Relaxed point defects in Si2N2O (Cmc21)

Each is one defect in a periodic cell, named by the atoms that it adds and removes. Nearby atoms may have rearranged, and its site needn't be the most stable one. Unless it was free, the lattice is the bulk crystal's, which may come from another functional.

One N vacancy (N31O16Si32, net moment 1 μB), relaxed in r2SCAN:
79
Lattice="8.8855 -5.5017 0 -8.8855 -5.5017 0 0 16.5051 -9.713" pbc="T T T"
N 1.935 10.386 -9.152
N -2.394 7.537 -9.079
N 2.507 7.633 -9.101
N -1.925 10.307 -9.089
N 7.015 10.305 -9.054
N -6.814 10.409 -9.051
N -2.537 13.065 -9.083
N 2.46 13.115 -9.144
O 4.461 9.493 -8.672
O -4.387 9.316 -8.592
O -0.031 12.191 -8.594
Si -5.973 9.082 -8.358
Si 2.888 9.164 -8.405
Si 1.546 11.879 -8.375
Si -1.482 6.303 -8.272
O 0.109 6.645 -8.317
Si -2.812 9.039 -8.331
Si 6.003 9.091 -8.343
Si -1.593 11.829 -8.337
Si 1.723 6.384 -8.12
N -2.611 3.41 -6.653
N 2.527 3.425 -6.693
N -6.965 6.234 -6.7
N 6.921 6.167 -6.663
N -2.467 8.903 -6.653
N 2.564 9.054 -6.715
N -1.94 6.14 -6.619
O 4.385 7.008 -6.188
O -4.433 7.075 -6.17
O 0.014 9.857 -6.192
O -0.106 4.132 -6.081
Si 2.822 7.466 -6.083
Si 1.457 4.573 -5.986
Si -2.932 1.88 -5.912
Si 2.887 1.923 -5.927
Si -1.651 4.61 -5.875
Si -7.31 4.727 -5.945
Si 7.328 4.662 -5.91
Si -2.866 7.401 -5.894
N -6.498 2.093 -4.384
N 1.933 -0.644 -4.268
N 2.508 2.085 -4.258
N 1.936 4.826 -4.326
N -1.909 -0.702 -4.232
N -2.541 2.03 -4.235
N 6.357 2.057 -4.216
N -2.015 4.793 -4.21
O -0.046 -4.4 -3.765
O 4.4 -1.669 -3.755
O -4.429 -1.564 -3.726
O -0.004 1.185 -3.727
Si -7.343 0.828 -3.571
Si -2.861 -1.921 -3.469
Si 2.814 -1.929 -3.543
Si -1.569 0.818 -3.481
Si 7.271 0.8 -3.475
Si 1.571 0.856 -3.488
Si -2.918 3.535 -3.464
Si 2.877 3.606 -3.522
N 1.952 -4.792 -1.895
N -1.967 -4.828 -1.798
N -2.464 -2.067 -1.796
N 6.37 -2.091 -1.794
N -6.398 -2.037 -1.848
N 2.496 -2.048 -1.846
N -1.925 0.663 -1.801
N 1.95 0.713 -1.817
O -0.008 -6.633 -1.339
O -4.452 -3.863 -1.324
O 4.453 -3.916 -1.253
O 0.053 -1.133 -1.226
Si -1.581 -6.338 -1.057
Si 1.564 -6.289 -1.111
Si 2.869 -3.561 -1.096
Si -6.025 -3.538 -1.061
Si -2.881 -3.573 -1.05
Si 6.037 -3.608 -1.026
Si -1.529 -0.834 -1.027
Si 1.627 -0.779 -1.017
